Relaxed point defects in Lu2SmPd2 (Cmmm)

Each is one defect in a periodic cell, named by the atoms that it adds and removes. Nearby atoms may have rearranged, and its site needn't be the most stable one. Unless it was free, the lattice is the bulk crystal's, which may come from another functional.

One interstitial H atom (HLu8Pd8Sm4), relaxed in r2SCAN with the lattice free:
21
Lattice="0 0 7.8587 5.753 5.5108 -19.6469 -5.3897 5.1372 19.6469" pbc="T T T"
Sm 3.843 5.388 -9.828
H 1.901 2.41 -5.899
Sm 3.965 5.412 -5.899
Pd 1.608 5.361 -4.013
Pd 0.33 9.124 -0.003
Pd 1.608 5.361 0.074
Lu 0.05 3.524 1.96
Lu 0.213 7.036 1.96
Pd 0.33 9.124 3.923
Pd -0.067 1.443 4.019
Lu 0.214 3.582 5.889
Lu 0.387 7.063 5.889
Pd -1.248 5.27 7.743
Pd -0.067 1.443 7.76
Lu -2.679 2.6 11.832
Pd -1.248 5.27 11.894
Lu -2.475 7.884 11.915
Sm -3.705 5.295 13.748
Lu -2.475 7.884 15.581
Lu -2.679 2.6 15.665
Sm -3.467 5.307 17.678
